Relaxed structures from a DFT study of the reaction H* + H* → H2(g) (recombinative desorption) at the two atoms of one dimer (Si-H and Si-H) on otherwise clean Si(001)-2×1

They can include metastable forms and reference structures, such as a clean host or a free molecule. Learned potentials proposed many of the starting structures, and made any amorphous part.

A slab (H34Si112), relaxed in r2SCAN+rVV10 with the first 64 atoms held:
146
Lattice="15.3748 0 0 0 15.3748 0 0 0 22.5" pbc="T T F"
H 1.922 0.789 6
H 5.766 0.789 6
H 9.609 0.789 6
H 13.453 0.789 6
H 1.922 3.055 6
H 5.766 3.055 6
H 9.609 3.055 6
H 13.453 3.055 6
H 1.922 4.633 6
H 5.766 4.633 6
H 9.609 4.633 6
H 13.453 4.633 6
H 1.922 6.899 6
H 5.766 6.899 6
H 9.609 6.899 6
H 13.453 6.899 6
H 1.922 8.476 6
H 5.766 8.476 6
H 9.609 8.476 6
H 13.453 8.476 6
H 1.922 10.742 6
H 5.766 10.742 6
H 9.609 10.742 6
H 13.453 10.742 6
H 1.922 12.32 6
H 5.766 12.32 6
H 9.609 12.32 6
H 13.453 12.32 6
H 1.922 14.586 6
H 5.766 14.586 6
H 9.609 14.586 6
H 13.453 14.586 6
Si 1.922 1.922 6.968
Si 5.766 1.922 6.968
Si 9.609 1.922 6.968
Si 13.453 1.922 6.968
Si 1.922 5.766 6.968
Si 5.766 5.766 6.968
Si 9.609 5.766 6.968
Si 13.453 5.766 6.968
Si 1.922 9.609 6.968
Si 5.766 9.609 6.968
Si 9.609 9.609 6.968
Si 13.453 9.609 6.968
Si 1.922 13.453 6.968
Si 5.766 13.453 6.968
Si 9.609 13.453 6.968
Si 13.453 13.453 6.968
Si 0 1.922 8.327
Si 3.844 1.922 8.327
Si 7.687 1.922 8.327
Si 11.531 1.922 8.327
Si 0 5.766 8.327
Si 3.844 5.766 8.327
Si 7.687 5.766 8.327
Si 11.531 5.766 8.327
Si 0 9.609 8.327
Si 3.844 9.609 8.327
Si 7.687 9.609 8.327
Si 11.531 9.609 8.327
Si 0 13.453 8.327
Si 3.844 13.453 8.327
Si 7.687 13.453 8.327
Si 11.531 13.453 8.327
Si 3.909 0 9.682
Si 7.674 0 9.686
Si 11.596 0 9.682
Si 15.358 0 9.687
Si 3.864 3.843 9.686
Si 7.63 3.845 9.688
Si 11.545 3.842 9.686
Si 15.314 3.842 9.679
Si 3.907 7.687 9.682
Si 7.66 7.687 9.678
Si 11.589 7.687 9.678
Si 15.358 7.687 9.684
Si 3.864 11.531 9.686
Si 7.63 11.53 9.688
Si 11.545 11.532 9.686
Si 15.314 11.533 9.679
Si 1.954 0 10.941
Si 9.644 0 10.942
Si 1.892 3.843 10.938
Si 1.952 7.687 10.94
Si 9.629 7.687 10.925
Si 1.892 11.531 10.938
Si 9.584 3.848 10.957
Si 9.584 11.526 10.957
Si 5.795 0 11.141
Si 13.48 0 11.145
Si 5.74 3.846 11.145
Si 13.427 3.837 11.134
Si 5.789 7.688 11.144
Si 13.476 7.688 11.134
Si 5.74 11.529 11.145
Si 13.427 11.538 11.134
Si 1.921 1.923 12.266
Si 9.611 1.918 12.278
Si 1.92 5.764 12.265
Si 9.575 5.78 12.26
Si 1.92 9.61 12.265
Si 9.575 9.594 12.26
Si 1.921 13.451 12.266
Si 9.61 13.456 12.276
Si 13.463 5.761 12.533
Si 13.462 9.614 12.533
Si 5.763 1.921 12.55
Si 13.45 1.922 12.555
Si 5.771 5.765 12.555
Si 5.772 9.61 12.554
Si 5.764 13.454 12.551
Si 13.45 13.453 12.555
Si 3.736 1.817 13.803
Si 11.425 1.803 13.819
Si 0.106 2.029 13.802
Si 7.789 2.019 13.809
Si 0.106 5.654 13.801
Si 7.806 5.716 13.798
Si 11.422 5.805 13.756
Si 3.737 5.874 13.797
Si 3.737 9.503 13.797
Si 11.421 9.571 13.756
Si 0.106 9.72 13.801
Si 7.806 9.659 13.799
Si 0.106 13.344 13.802
Si 7.789 13.356 13.808
Si 3.735 13.561 13.803
Si 11.424 13.573 13.818
Si 0.991 0 14.536
Si 2.851 3.847 14.535
Si 10.496 3.811 14.535
Si 0.985 7.687 14.533
Si 2.851 11.531 14.534
Si 10.496 11.564 14.535
Si 8.682 0 14.551
Si 8.341 7.687 14.983
Si 10.744 7.688 15.008
Si 8.286 3.861 15.225
Si 8.287 11.514 15.226
Si 3.214 0.001 15.262
Si 10.908 0 15.285
Si 0.626 3.842 15.264
Si 3.209 7.689 15.253
Si 0.627 11.532 15.263
H 7.841 7.687 16.389
H 11.318 7.688 16.383

A slab (H34Si112), relaxed in r2SCAN+rVV10 with the first 64 atoms held:
146
Lattice="15.3748 0 0 0 15.3748 0 0 0 27.5" pbc="T T F"
H 1.922 0.789 6
H 5.766 0.789 6
H 9.609 0.789 6
H 13.453 0.789 6
H 1.922 3.055 6
H 5.766 3.055 6
H 9.609 3.055 6
H 13.453 3.055 6
H 1.922 4.633 6
H 5.766 4.633 6
H 9.609 4.633 6
H 13.453 4.633 6
H 1.922 6.899 6
H 5.766 6.899 6
H 9.609 6.899 6
H 13.453 6.899 6
H 1.922 8.476 6
H 5.766 8.476 6
H 9.609 8.476 6
H 13.453 8.476 6
H 1.922 10.742 6
H 5.766 10.742 6
H 9.609 10.742 6
H 13.453 10.742 6
H 1.922 12.32 6
H 5.766 12.32 6
H 9.609 12.32 6
H 13.453 12.32 6
H 1.922 14.586 6
H 5.766 14.586 6
H 9.609 14.586 6
H 13.453 14.586 6
Si 1.922 1.922 6.968
Si 5.766 1.922 6.968
Si 9.609 1.922 6.968
Si 13.453 1.922 6.968
Si 1.922 5.766 6.968
Si 5.766 5.766 6.968
Si 9.609 5.766 6.968
Si 13.453 5.766 6.968
Si 1.922 9.609 6.968
Si 5.766 9.609 6.968
Si 9.609 9.609 6.968
Si 13.453 9.609 6.968
Si 1.922 13.453 6.968
Si 5.766 13.453 6.968
Si 9.609 13.453 6.968
Si 13.453 13.453 6.968
Si 0 1.922 8.327
Si 3.844 1.922 8.327
Si 7.687 1.922 8.327
Si 11.531 1.922 8.327
Si 0 5.766 8.327
Si 3.844 5.766 8.327
Si 7.687 5.766 8.327
Si 11.531 5.766 8.327
Si 0 9.609 8.327
Si 3.844 9.609 8.327
Si 7.687 9.609 8.327
Si 11.531 9.609 8.327
Si 0 13.453 8.327
Si 3.844 13.453 8.327
Si 7.687 13.453 8.327
Si 11.531 13.453 8.327
Si 3.908 0 9.681
Si 7.674 0 9.686
Si 11.597 0 9.682
Si 15.358 0 9.688
Si 3.863 3.843 9.685
Si 7.63 3.844 9.687
Si 11.546 3.842 9.687
Si 15.314 3.842 9.68
Si 3.907 7.687 9.681
Si 7.661 7.687 9.678
Si 11.591 7.687 9.678
Si 15.359 7.687 9.685
Si 3.863 11.531 9.685
Si 7.63 11.53 9.687
Si 11.546 11.532 9.687
Si 15.313 11.533 9.68
Si 1.955 0 10.94
Si 9.644 0 10.942
Si 1.892 3.843 10.939
Si 1.953 7.687 10.941
Si 9.63 7.687 10.924
Si 1.892 11.532 10.939
Si 9.584 3.847 10.957
Si 9.584 11.527 10.957
Si 5.794 0 11.14
Si 13.48 0 11.146
Si 5.74 3.846 11.143
Si 13.427 3.836 11.136
Si 5.788 7.688 11.143
Si 13.477 7.688 11.135
Si 5.74 11.528 11.143
Si 13.427 11.539 11.136
Si 1.923 1.922 12.267
Si 9.61 1.917 12.277
Si 1.923 5.764 12.267
Si 9.575 5.78 12.259
Si 1.923 9.611 12.267
Si 9.575 9.595 12.259
Si 1.922 13.453 12.267
Si 9.61 13.457 12.277
Si 5.762 1.921 12.547
Si 13.463 5.76 12.536
Si 13.463 9.615 12.535
Si 5.762 13.454 12.548
Si 13.449 1.921 12.558
Si 5.771 5.765 12.553
Si 5.772 9.61 12.553
Si 13.449 13.454 12.558
Si 3.737 1.817 13.805
Si 11.423 1.802 13.821
Si 0.107 2.029 13.804
Si 7.786 2.019 13.805
Si 0.108 5.654 13.802
Si 7.805 5.716 13.796
Si 11.42 5.803 13.756
Si 3.74 5.873 13.8
Si 3.74 9.504 13.8
Si 11.42 9.572 13.756
Si 0.107 9.721 13.802
Si 7.806 9.659 13.797
Si 0.107 13.345 13.804
Si 7.787 13.354 13.806
Si 3.736 13.56 13.804
Si 11.422 13.573 13.821
Si 0.994 0 14.537
Si 2.853 3.847 14.539
Si 10.489 3.811 14.534
Si 0.988 7.687 14.532
Si 2.852 11.53 14.537
Si 10.489 11.565 14.535
Si 8.676 -0.001 14.551
Si 8.341 7.687 14.982
Si 10.744 7.688 15.007
Si 8.278 3.861 15.223
Si 8.279 11.513 15.226
Si 3.217 0.001 15.263
Si 10.901 0 15.287
Si 0.628 3.842 15.265
Si 3.21 7.689 15.255
Si 0.628 11.532 15.266
H 7.84 7.687 16.388
H 11.321 7.688 16.381

A slab (H32Si112), relaxed in r2SCAN+rVV10 with the first 64 atoms held:
144
Lattice="15.3748 0 0 0 15.3748 0 0 0 27.5" pbc="T T F"
H 1.922 0.789 6
H 5.766 0.789 6
H 9.609 0.789 6
H 13.453 0.789 6
H 1.922 3.055 6
H 5.766 3.055 6
H 9.609 3.055 6
H 13.453 3.055 6
H 1.922 4.633 6
H 5.766 4.633 6
H 9.609 4.633 6
H 13.453 4.633 6
H 1.922 6.899 6
H 5.766 6.899 6
H 9.609 6.899 6
H 13.453 6.899 6
H 1.922 8.476 6
H 5.766 8.476 6
H 9.609 8.476 6
H 13.453 8.476 6
H 1.922 10.742 6
H 5.766 10.742 6
H 9.609 10.742 6
H 13.453 10.742 6
H 1.922 12.32 6
H 5.766 12.32 6
H 9.609 12.32 6
H 13.453 12.32 6
H 1.922 14.586 6
H 5.766 14.586 6
H 9.609 14.586 6
H 13.453 14.586 6
Si 1.922 1.922 6.968
Si 5.766 1.922 6.968
Si 9.609 1.922 6.968
Si 13.453 1.922 6.968
Si 1.922 5.766 6.968
Si 5.766 5.766 6.968
Si 9.609 5.766 6.968
Si 13.453 5.766 6.968
Si 1.922 9.609 6.968
Si 5.766 9.609 6.968
Si 9.609 9.609 6.968
Si 13.453 9.609 6.968
Si 1.922 13.453 6.968
Si 5.766 13.453 6.968
Si 9.609 13.453 6.968
Si 13.453 13.453 6.968
Si 0 1.922 8.327
Si 3.844 1.922 8.327
Si 7.687 1.922 8.327
Si 11.531 1.922 8.327
Si 0 5.766 8.327
Si 3.844 5.766 8.327
Si 7.687 5.766 8.327
Si 11.531 5.766 8.327
Si 0 9.609 8.327
Si 3.844 9.609 8.327
Si 7.687 9.609 8.327
Si 11.531 9.609 8.327
Si 0 13.453 8.327
Si 3.844 13.453 8.327
Si 7.687 13.453 8.327
Si 11.531 13.453 8.327
Si 3.909 0 9.682
Si 7.672 0 9.686
Si 11.596 0 9.682
Si 15.36 0 9.685
Si 3.86 3.844 9.685
Si 7.622 3.844 9.682
Si 11.546 3.844 9.685
Si 15.31 3.844 9.682
Si 3.909 7.687 9.682
Si 7.672 7.687 9.685
Si 11.596 7.687 9.682
Si 15.359 7.688 9.685
Si 3.859 11.531 9.686
Si 7.622 11.531 9.682
Si 11.546 11.531 9.685
Si 15.309 11.531 9.681
Si 1.955 0.001 10.94
Si 9.642 -0.001 10.94
Si 1.889 3.845 10.939
Si 9.576 3.842 10.94
Si 1.955 7.689 10.94
Si 9.642 7.686 10.94
Si 1.889 11.533 10.94
Si 9.576 11.53 10.94
Si 5.795 0 11.142
Si 13.482 0 11.141
Si 5.736 3.843 11.142
Si 13.424 3.844 11.142
Si 5.795 7.687 11.142
Si 13.482 7.688 11.142
Si 5.736 11.531 11.142
Si 13.424 11.531 11.142
Si 1.922 1.924 12.267
Si 9.609 1.921 12.268
Si 1.922 5.767 12.267
Si 9.609 5.764 12.267
Si 1.921 9.611 12.268
Si 9.609 9.608 12.267
Si 1.921 13.454 12.268
Si 9.609 13.452 12.266
Si 13.453 1.922 12.549
Si 5.766 1.922 12.551
Si 5.766 5.765 12.551
Si 13.453 5.766 12.551
Si 5.766 9.609 12.55
Si 13.453 9.609 12.55
Si 5.765 13.453 12.551
Si 13.453 13.453 12.55
Si 3.737 1.815 13.804
Si 11.426 1.816 13.802
Si 0.106 2.028 13.802
Si 7.794 2.029 13.804
Si 0.106 5.656 13.803
Si 7.794 5.657 13.803
Si 3.737 5.872 13.802
Si 11.425 5.875 13.803
Si 3.738 9.502 13.803
Si 11.425 9.502 13.803
Si 0.106 9.715 13.803
Si 7.794 9.717 13.803
Si 0.106 13.343 13.804
Si 7.794 13.345 13.802
Si 3.737 13.561 13.803
Si 11.425 13.561 13.802
Si 8.682 0 14.534
Si 2.849 3.843 14.535
Si 10.541 3.845 14.537
Si 0.992 7.685 14.535
Si 8.679 7.687 14.536
Si 2.849 11.531 14.535
Si 10.538 11.532 14.534
Si 0.99 15.372 14.536
Si 3.213 0 15.262
Si 10.905 0.001 15.262
Si 0.626 3.842 15.264
Si 8.317 3.844 15.264
Si 3.215 7.687 15.261
Si 10.903 7.689 15.263
Si 0.626 11.529 15.265
Si 8.316 11.531 15.263
